Relaxed structures from a DFT study of gaseous SiClBr2I; name: dibromochloroiodosilane

They can include metastable forms and fragments. An ion may have rearranged or come apart. Learned potentials proposed many of the starting structures.

The neutral form of SiClBr2I (2 Br, 1 Cl, 1 I and 1 Si atoms, singlet), relaxed in ωB97X-D3(BJ):
5
pbc="F F F"
Si 0.038 -0.032 -0.01
Cl 0.547 -1.989 0.102
Br 0.157 0.614 -2.093
Br 1.443 1.135 1.188
I -2.184 0.272 0.813

The cation of SiClBr2I (2 Br, 1 Cl, 1 I and 1 Si atoms, charge +1, doublet), relaxed in ωB97X-D3(BJ):
5
pbc="F F F"
Si 0.225 -0.121 -0.099
Cl 1.705 0.857 -0.972
Br -1.71 0.085 -1.133
Br 0.672 -2.084 0.589
I -0.892 1.263 1.616

The anion of SiClBr2I (2 Br, 1 Cl, 1 I and 1 Si atoms, charge -1, doublet), relaxed in ωB97X-D3(BJ):
5
pbc="F F F"
Si -0.171 0.102 -0.201
Cl 0.36 -1.919 0.014
Br 0.77 0.512 -2.354
Br 1.359 1.159 1.113
I -2.317 0.145 1.427
